Relaxed crystal structures

GdCoGa5 (P4/mmm), relaxed in r2SCAN:
{"group": "P4/mmm", "cell": {"a": 4.2, "c": 6.785}, "sites": [["Gd", "1a", 0, 0, 0], ["Co", "1b", 0, 0, 0.5], ["Ga", "1c", 0.5, 0.5, 0], ["Ga", "4i", 0, 0.5, 0.3129]]}

BaCo2As2 (I4/mmm), relaxed in r2SCAN:
{"group": "I4/mmm", "cell": {"a": 3.955, "c": 12.639}, "sites": [["Ba", "2a", 0, 0, 0], ["Co", "4d", 0, 0.5, 0.25], ["As", "4e", 0, 0, 0.3467]]}
